Relaxed structures: Pm-3m YPt3(111) on Fm-3m MgO(100)

3 cells of YPt3(111) on 10 of MgO(100), with [10-1] along [011]; the film is strained by +2.4% and −1.5% in the plane and −0.2% along its normal. The learned potential PET-MAD placed the film on the substrate, for up to three pairs of terminations. DFT then relaxed up to 6 Å on each side of the interface, with the rest of the substrate held and the rest of the film rigid, and the same atoms of each slab alone.

The interface (90 Mg, 90 O, 45 Pt and 15 Y atoms), relaxed in r2SCAN+rVV10:
240
Lattice="-5.9181 0 0 -2.9591 -14.7953 0 0 0 43.2" pbc="T T F"
O -7.4 -13.316 7.058
O -4.441 -13.316 7.058
Mg -5.921 -11.836 7.074
Mg -2.962 -11.836 7.074
O -7.4 -10.357 7.058
O -4.441 -10.357 7.058
Mg -5.921 -8.877 7.074
Mg -2.962 -8.877 7.074
O -4.441 -7.398 7.058
O -1.482 -7.398 7.058
Mg -5.921 -5.918 7.074
Mg -2.962 -5.918 7.074
O -4.441 -4.439 7.058
O -1.482 -4.439 7.058
Mg -5.921 -2.959 7.074
Mg -2.962 -2.959 7.074
O -4.441 -1.48 7.058
O -1.482 -1.48 7.058
Mg -2.962 0 7.074
Mg -0.003 0 7.074
Mg -7.4 -13.316 9.162
Mg -4.441 -13.316 9.162
O -5.921 -11.837 9.18
O -2.962 -11.837 9.18
Mg -7.4 -10.357 9.162
Mg -4.441 -10.357 9.162
O -5.921 -8.878 9.18
O -2.962 -8.878 9.18
Mg -4.441 -7.398 9.162
Mg -1.482 -7.398 9.162
O -5.921 -5.919 9.18
O -2.962 -5.919 9.18
Mg -4.441 -4.439 9.162
Mg -1.482 -4.439 9.162
O -5.921 -2.96 9.18
O -2.962 -2.96 9.18
Mg -4.441 -1.48 9.162
Mg -1.482 -1.48 9.162
O -2.962 -0.001 9.18
O -0.003 -0.001 9.18
O -7.4 -13.316 11.274
O -4.44 -13.316 11.274
Mg -5.92 -11.837 11.256
Mg -2.961 -11.837 11.256
O -7.399 -10.357 11.274
O -4.44 -10.357 11.274
Mg -5.92 -8.878 11.256
Mg -2.961 -8.878 11.256
O -4.44 -7.398 11.274
O -1.481 -7.398 11.274
Mg -5.92 -5.918 11.256
Mg -2.961 -5.918 11.256
O -4.44 -4.439 11.274
O -1.481 -4.439 11.274
Mg -5.92 -2.959 11.256
Mg -2.961 -2.959 11.256
O -4.44 -1.48 11.274
O -1.481 -1.48 11.274
Mg -2.961 0 11.256
Mg -0.002 0 11.256
Mg -7.398 -13.316 13.356
Mg -4.439 -13.316 13.356
O -5.918 -11.836 13.356
O -2.959 -11.836 13.356
Mg -7.398 -10.357 13.356
Mg -4.439 -10.357 13.356
O -5.918 -8.877 13.356
O -2.959 -8.877 13.356
Mg -4.439 -7.398 13.356
Mg -1.48 -7.398 13.356
O -5.918 -5.918 13.356
O -2.959 -5.918 13.356
Mg -4.439 -4.439 13.356
Mg -1.48 -4.439 13.356
O -5.918 -2.959 13.356
O -2.959 -2.959 13.356
Mg -4.439 -1.479 13.356
Mg -1.479 -1.479 13.356
O -2.959 0 13.356
O 0 0 13.356
O -7.398 -13.316 15.449
O -4.439 -13.316 15.449
Mg -5.918 -11.836 15.449
Mg -2.959 -11.836 15.449
O -7.398 -10.357 15.449
O -4.439 -10.357 15.449
Mg -5.918 -8.877 15.449
Mg -2.959 -8.877 15.449
O -4.439 -7.398 15.449
O -1.48 -7.398 15.449
Mg -5.918 -5.918 15.449
Mg -2.959 -5.918 15.449
O -4.439 -4.439 15.449
O -1.48 -4.439 15.449
Mg -5.918 -2.959 15.449
Mg -2.959 -2.959 15.449
O -4.439 -1.479 15.449
O -1.479 -1.479 15.449
Mg -2.959 0 15.449
Mg 0 0 15.449
Mg -7.398 -13.316 17.541
Mg -4.439 -13.316 17.541
O -5.918 -11.836 17.541
O -2.959 -11.836 17.541
Mg -7.398 -10.357 17.541
Mg -4.439 -10.357 17.541
O -5.918 -8.877 17.541
O -2.959 -8.877 17.541
Mg -4.439 -7.398 17.541
Mg -1.48 -7.398 17.541
O -5.918 -5.918 17.541
O -2.959 -5.918 17.541
Mg -4.439 -4.439 17.541
Mg -1.48 -4.439 17.541
O -5.918 -2.959 17.541
O -2.959 -2.959 17.541
Mg -4.439 -1.479 17.541
Mg -1.479 -1.479 17.541
O -2.959 0 17.541
O 0 0 17.541
Mg -5.916 -14.791 19.643
Mg -2.962 -14.791 19.643
O -7.398 -13.307 19.645
O -4.439 -13.306 19.649
Mg -5.917 -11.836 19.648
Mg -2.961 -11.836 19.648
O -7.398 -10.365 19.65
O -4.439 -10.363 19.645
Mg -5.918 -8.883 19.644
Mg -2.959 -8.883 19.644
O -4.439 -7.397 19.641
O -1.48 -7.396 19.642
Mg -5.92 -5.912 19.642
Mg -2.958 -5.912 19.642
O -4.439 -4.439 19.64
O -1.48 -4.44 19.637
Mg -5.922 -2.966 19.641
Mg -2.956 -2.966 19.641
O -4.439 -1.483 19.637
O -1.48 -1.484 19.642
O -5.91 -14.786 21.717
O -2.968 -14.786 21.717
Mg -7.398 -13.294 21.747
O -5.926 -8.893 21.73
O -2.952 -8.892 21.73
Mg -4.439 -7.379 21.72
Mg -1.48 -7.396 21.728
O -5.913 -5.899 21.748
O -2.965 -5.899 21.748
Mg -4.439 -4.44 21.748
Mg -4.439 -1.506 21.706
Mg -1.48 -1.486 21.743
Mg -4.439 -13.315 21.767
O -5.917 -11.832 21.797
O -2.961 -11.832 21.797
Mg -7.398 -10.361 21.76
Mg -4.439 -10.37 21.759
Mg -1.48 -4.437 21.759
O -5.918 -2.981 21.753
O -2.96 -2.981 21.753
O -4.439 -7.371 23.749
O -4.439 -1.509 23.709
O -7.398 -13.31 23.788
O -4.439 -10.345 23.818
Mg -5.857 -8.821 23.806
Mg -3.021 -8.821 23.806
O -7.399 -7.432 23.768
O -1.48 -1.432 23.837
Mg -5.836 -0.042 23.77
Mg -3.042 -0.042 23.773
Mg -5.965 -5.968 23.892
Mg -2.914 -5.968 23.889
O -1.48 -4.435 23.857
Mg -5.943 -2.913 23.918
Mg -2.935 -2.913 23.918
O -4.439 -13.448 24.049
Mg -5.906 -11.852 24.005
Mg -2.973 -11.852 24.007
O -7.398 -10.247 24.116
O -4.438 -4.466 24.124
Y -4.436 -14.431 26.39
Y -7.396 -9.679 26.412
Y -4.436 -4.601 26.426
Pt -4.436 -9.625 26.627
Pt -5.889 -7.134 26.641
Pt -2.981 -7.13 26.642
Pt -1.477 -4.606 26.581
Pt -7.393 -14.512 26.672
Pt -5.926 -2.131 26.696
Pt -2.946 -2.133 26.694
Pt -5.93 -12.057 26.782
Pt -2.94 -12.06 26.782
Pt -5.928 -8.827 28.929
Pt -2.936 -8.829 28.926
Y -1.474 -6.352 28.911
Pt -4.435 -6.333 28.946
Pt -5.907 -3.9 28.931
Pt -2.958 -3.901 28.932
Pt -5.882 -13.772 28.971
Pt -2.983 -13.772 28.973
Y -4.433 -11.264 29
Pt -7.394 -11.249 29.009
Y -4.433 -1.424 28.97
Pt -1.476 -1.39 28.966
Y -7.386 -12.968 31.299
Pt -4.427 -12.968 31.299
Pt -5.907 -10.502 31.299
Pt -2.948 -10.502 31.299
Pt -7.386 -8.036 31.299
Y -4.427 -8.036 31.299
Pt -5.907 -5.57 31.299
Pt -2.948 -5.57 31.299
Pt -4.427 -3.104 31.299
Y -1.468 -3.104 31.299
Pt -5.907 -0.639 31.299
Pt -2.948 -0.639 31.299
Pt -7.387 -14.637 33.643
Y -4.428 -14.633 33.634
Pt -2.978 -12.15 33.639
Pt -5.879 -12.15 33.638
Y -7.387 -9.702 33.634
Pt -4.428 -9.706 33.643
Pt -5.937 -7.219 33.639
Pt -2.92 -7.218 33.638
Y -4.428 -4.77 33.634
Pt -1.469 -4.774 33.643
Pt -5.879 -2.286 33.638
Pt -2.978 -2.287 33.639
Pt -5.891 -13.841 35.939
Pt -2.965 -13.839 35.94
Pt -7.388 -11.361 35.932
Pt -5.925 -8.908 35.94
Pt -2.932 -8.91 35.939
Pt -4.429 -6.429 35.932
Pt -5.891 -3.978 35.939
Pt -2.965 -3.976 35.94
Pt -1.47 -1.497 35.932
Y -4.431 -11.363 36.153
Y -1.472 -6.432 36.153
Y -4.431 -1.5 36.153

The strained slab of Pm-3m YPt3(111) alone (45 Pt and 15 Y atoms), relaxed in r2SCAN+rVV10:
60
Lattice="-5.9181 0 0 -2.9591 -14.7953 0 0 0 23.04" pbc="T T F"
Y -4.429 -14.56 6.703
Y -7.388 -9.628 6.703
Y -4.429 -4.696 6.703
Pt -7.386 -14.556 6.908
Pt -5.893 -12.079 6.902
Pt -2.964 -12.083 6.901
Pt -4.427 -9.624 6.908
Pt -5.923 -7.152 6.901
Pt -2.934 -7.147 6.902
Pt -1.468 -4.692 6.908
Pt -5.893 -2.215 6.902
Pt -2.964 -2.22 6.901
Pt -5.88 -13.777 9.175
Pt -2.974 -13.777 9.176
Pt -7.388 -11.291 9.176
Y -4.427 -11.297 9.184
Pt -5.933 -8.845 9.176
Pt -2.921 -8.845 9.175
Pt -4.429 -6.36 9.176
Y -1.468 -6.365 9.184
Pt -5.88 -3.914 9.175
Pt -2.974 -3.913 9.176
Y -4.427 -1.433 9.184
Pt -1.47 -1.428 9.176
Y -7.383 -12.978 11.521
Pt -4.424 -12.978 11.521
Pt -5.904 -10.512 11.521
Pt -2.945 -10.512 11.521
Pt -7.383 -8.047 11.521
Y -4.424 -8.047 11.521
Pt -5.904 -5.581 11.521
Pt -2.945 -5.581 11.521
Pt -4.424 -3.115 11.521
Y -1.465 -3.115 11.521
Pt -5.904 -0.649 11.521
Pt -2.945 -0.649 11.521
Pt -7.384 -14.648 13.865
Y -4.425 -14.644 13.857
Pt -5.876 -12.16 13.861
Pt -2.975 -12.161 13.862
Y -7.384 -9.712 13.857
Pt -4.425 -9.716 13.865
Pt -5.934 -7.229 13.862
Pt -2.917 -7.228 13.861
Y -4.425 -4.78 13.857
Pt -1.466 -4.784 13.865
Pt -5.876 -2.296 13.861
Pt -2.975 -2.297 13.862
Pt -5.888 -13.852 16.162
Pt -2.962 -13.85 16.163
Pt -7.385 -11.371 16.155
Pt -5.921 -8.918 16.163
Pt -2.929 -8.92 16.162
Pt -4.426 -6.439 16.155
Pt -5.888 -3.988 16.162
Pt -2.962 -3.986 16.163
Pt -1.467 -1.507 16.155
Y -4.428 -11.374 16.375
Y -1.469 -6.442 16.375
Y -4.428 -1.51 16.375
